Relaxed structures from a DFT study of gaseous BaS; name: barium monosulfide

They can include metastable forms and fragments. An ion may have rearranged or come apart. Learned potentials proposed many of the starting structures.

The neutral form of BaS (1 Ba and 1 S atoms, singlet), relaxed in ωB97X-D3(BJ):
2
pbc="F F F"
Ba 1.016 -0.329 -0.616
S -1.016 0.329 0.616

The cation of BaS (1 Ba and 1 S atoms, charge +1, doublet), relaxed in ωB97X-D3(BJ):
2
pbc="F F F"
Ba 1.095 -0.346 -0.667
S -1.095 0.346 0.667

The anion of BaS (1 Ba and 1 S atoms, charge -1, doublet), relaxed in ωB97X-D3(BJ):
2
pbc="F F F"
Ba 1.039 -0.317 -0.661
S -1.039 0.317 0.661
